Relaxed structures: F-43m GaP(100) on I-42m Cu2ZnGeS4(001)

2 cells of GaP(100) on 1 of Cu2ZnGeS4(001), with [001] along [100]; the film is strained by −3.2% and −3.2% in the plane and +2.9% along its normal. The learned potential PET-MAD placed the film on the substrate, for up to three pairs of terminations. DFT then relaxed up to 6 Å on each side of the interface, with the rest of the substrate held and the rest of the film rigid, and the same atoms of each slab alone.

The interface (10 Cu, 14 Ga, 5 Ge, 14 P, 20 S and 5 Zn atoms), relaxed in r2SCAN+rVV10:
68
Lattice="5.2623 0 0 0 5.2623 0 0 0 57.6" pbc="T T F"
Cu 2.623 0.004 6.867
S 1.218 1.538 7.125
S 4.032 3.737 7.124
Zn 5.259 0.003 8.457
Ge 2.628 2.635 8.502
S 3.899 1.348 9.855
S 1.359 3.926 9.855
Cu 0.004 2.632 11.132
Cu 2.632 0.003 11.159
S 1.276 1.276 12.452
S 3.986 3.986 12.452
Ge 0 0 13.798
Zn 2.631 2.631 13.798
S 3.986 1.276 15.143
S 1.276 3.986 15.143
Cu 2.631 0 16.443
Cu 0 2.631 16.443
S 1.355 1.355 17.742
S 3.907 3.907 17.742
Zn 0 0 19.088
Ge 2.631 2.631 19.088
S 3.907 1.355 20.433
S 1.355 3.907 20.433
Cu 2.631 0 21.733
Cu 0 2.631 21.733
S 1.276 1.276 23.032
S 3.986 3.986 23.032
Ge 0 0 24.378
Zn 2.631 2.631 24.378
S 3.986 1.276 25.723
S 1.276 3.986 25.723
Cu 0.003 2.629 27.031
Cu 2.634 5.26 27.008
S 1.367 1.341 28.316
S 3.899 3.913 28.316
Ge 2.634 2.626 29.676
Zn 0.003 5.257 29.653
S 3.931 1.334 31.017
S 1.337 3.916 31.017
Cu 2.636 5.255 32.326
Ga 0.004 2.623 32.657
P 1.393 1.202 33.704
P 3.878 4.043 33.703
Ga 2.636 2.622 35.091
Ga 0.005 5.253 35.129
P 3.946 1.313 36.505
P 1.325 3.93 36.505
Ga 0.004 2.621 37.903
Ga 2.635 5.252 37.9
P 1.319 1.305 39.297
P 3.95 3.936 39.297
Ga 2.635 2.62 40.695
Ga 0.004 5.252 40.695
P 3.95 1.305 42.094
P 1.319 3.936 42.094
Ga 0.004 2.62 43.492
Ga 2.635 5.252 43.492
P 1.319 1.305 44.891
P 3.95 3.936 44.891
Ga 2.639 2.619 46.281
Ga 0.008 5.248 46.295
P 3.944 1.307 47.675
P 1.327 3.925 47.677
Ga 0.004 2.615 49.099
Ga 2.638 5.248 49.096
P 1.108 1.084 50.575
P 4.161 4.141 50.577
Ga 2.628 2.618 50.742

The strained slab of F-43m GaP(100) alone (14 Ga and 14 P atoms), relaxed in r2SCAN+rVV10:
28
Lattice="5.2623 0 0 0 5.2623 0 0 0 30.72" pbc="T T F"
Ga 0.001 2.614 6.658
P 1.532 1.087 6.875
P 3.737 4.144 6.876
Ga 2.634 2.616 8.359
Ga 0.004 5.247 8.359
P 3.955 1.305 9.771
P 1.313 3.925 9.771
Ga 0.003 2.615 11.172
Ga 2.634 5.247 11.162
P 1.318 1.299 12.562
P 3.949 3.93 12.562
Ga 2.633 2.615 13.96
Ga 0.002 5.246 13.96
P 3.949 1.299 15.359
P 1.318 3.93 15.359
Ga 0.002 2.615 16.758
Ga 2.633 5.246 16.758
P 1.318 1.299 18.156
P 3.949 3.93 18.156
Ga 2.637 2.613 19.546
Ga 0.006 5.242 19.561
P 3.942 1.301 20.94
P 1.325 3.919 20.943
Ga 0.003 2.609 22.364
Ga 2.636 5.242 22.362
P 1.106 1.078 23.841
P 4.159 4.135 23.843
Ga 2.626 2.613 24.007

The interface (10 Cu, 14 Ga, 5 Ge, 14 P, 20 S and 5 Zn atoms), relaxed in r2SCAN+rVV10:
68
Lattice="5.2623 0 0 0 5.2623 0 0 0 60.48" pbc="T T F"
Cu 2.623 0.004 7.262
S 1.218 1.538 7.52
S 4.032 3.737 7.519
Zn 5.259 0.003 8.852
Ge 2.628 2.635 8.897
S 1.359 3.926 10.25
S 3.899 1.348 10.25
Cu 0.004 2.632 11.527
Cu 2.632 0.003 11.553
S 1.276 1.276 12.847
S 3.986 3.986 12.847
Ge 0 0 14.192
Zn 2.631 2.631 14.192
S 3.986 1.276 15.538
S 1.276 3.986 15.538
Cu 2.631 0 16.837
Cu 0 2.631 16.837
S 1.355 1.355 18.137
S 3.907 3.907 18.137
Zn 0 0 19.483
Ge 2.631 2.631 19.483
S 3.907 1.355 20.828
S 1.355 3.907 20.828
Cu 2.631 0 22.128
Cu 0 2.631 22.128
S 1.276 1.276 23.427
S 3.986 3.986 23.427
Ge 0 0 24.773
Zn 2.631 2.631 24.773
S 3.986 1.276 26.118
S 1.276 3.986 26.118
Cu 2.631 0.01 27.401
Cu 0.022 2.612 27.427
S 1.334 1.299 28.737
S 3.883 3.89 28.691
Ge 2.651 2.576 30.063
Zn 5.183 5.21 30.091
S 4.025 1.455 31.359
S 1.459 3.954 31.475
Cu 3.21 1.581 33.367
P 1.635 3.207 33.496
Ga 5.083 2.039 34.779
Ga 2.773 4.981 34.796
P 1.256 0.854 36.19
P 3.943 3.533 36.198
Ga 2.564 2.224 37.557
Ga 5.226 4.83 37.631
P 3.879 0.902 38.982
P 1.274 3.511 39.004
Ga 5.207 2.206 40.386
Ga 2.576 4.837 40.386
P 1.26 0.891 41.785
P 3.892 3.522 41.785
Ga 2.576 2.206 43.183
Ga 5.207 4.837 43.183
P 3.892 0.891 44.582
P 1.26 3.522 44.582
Ga 5.207 2.206 45.98
Ga 2.576 4.837 45.98
P 1.258 0.89 47.358
P 3.888 3.518 47.384
Ga 2.559 2.186 48.772
Ga 5.223 4.852 48.762
P 3.892 0.882 50.185
P 1.258 3.523 50.18
Ga 4.908 2.505 51.516
Ga 2.877 4.532 51.527
P 3.857 3.473 53.232

The strained slab of F-43m GaP(100) alone (14 Ga and 14 P atoms), relaxed in r2SCAN+rVV10:
28
Lattice="5.2623 0 0 0 5.2623 0 0 0 33.6" pbc="T T F"
P 0.847 3.88 6.864
Ga 0.252 2.438 8.458
Ga 2.288 4.475 8.458
P 1.316 0.871 9.8
P 3.855 3.409 9.8
Ga 5.17 4.818 11.15
Ga 2.565 2.161 11.274
P 3.891 0.835 12.617
P 1.218 3.507 12.599
Ga 5.186 2.171 14.004
Ga 2.555 4.802 14.004
P 1.239 0.855 15.402
P 3.87 3.486 15.402
Ga 2.555 2.171 16.801
Ga 5.186 4.802 16.801
P 3.87 0.855 18.199
P 1.239 3.486 18.199
Ga 5.186 2.171 19.598
Ga 2.555 4.802 19.598
P 1.237 0.855 20.975
P 3.867 3.483 21.002
Ga 2.538 2.151 22.389
Ga 5.202 4.816 22.379
P 3.871 0.847 23.802
P 1.237 3.488 23.797
Ga 4.887 2.47 25.134
Ga 2.855 4.497 25.145
P 3.836 3.438 26.849
